Relaxed surfaces of TaVSiO7 (P213)

Miller indices refer to the conventional cell with roughly a = 8.5 Å. A slab's termination, or an adsorbate's site, needn't be the most stable one. Unless it was free, the lattice is the bulk crystal's, which may come from another functional.

A (100) slab (28 O, 4 Si, 4 Ta and 4 V atoms), relaxed in r2SCAN with the first 18 atoms held:
40
Lattice="8.5488 0 0 0 8.5488 0 0 0 24.3688" pbc="T T F"
Ta 0.106 0.106 8.903
O 6.046 3.482 9.309
O 6.872 7.78 9.344
O 8.037 1.771 9.59
O 4.822 5.952 9.566
Si 7.58 3.306 9.766
V 5.253 7.57 9.776
O 3.505 3.727 10.474
O 0.793 8.037 10.568
O 7.756 3.763 11.3
O 5.043 8.001 11.394
V 3.296 3.296 12.093
Si 0.969 7.58 12.103
O 3.727 1.677 12.302
O 0.512 6.046 12.279
O 1.677 3.505 12.524
O 2.503 7.756 12.56
Ta 8.443 4.38 12.966
O 3.614 0.33 6.315
O 0.671 4.844 6.331
Si 3.305 0.88 7.702
V 0.979 5.305 7.792
O 0.434 6.992 7.94
O 3.764 2.461 8.06
O 2.745 5.045 8.093
O 1.713 0.829 8.252
Ta 4.233 4.079 8.837
O 4.184 0.041 8.92
O 0.025 4.275 8.897
O 4.363 4.317 12.949
O 8.523 0.002 12.968
Ta 4.316 8.354 13.031
O 6.835 5.101 13.615
O 5.803 0.772 13.775
O 4.781 6.735 13.813
O 8.119 2.717 13.932
V 7.57 1.032 14.076
Si 5.244 5.155 14.167
O 7.877 0.567 15.536
O 4.938 4.603 15.554
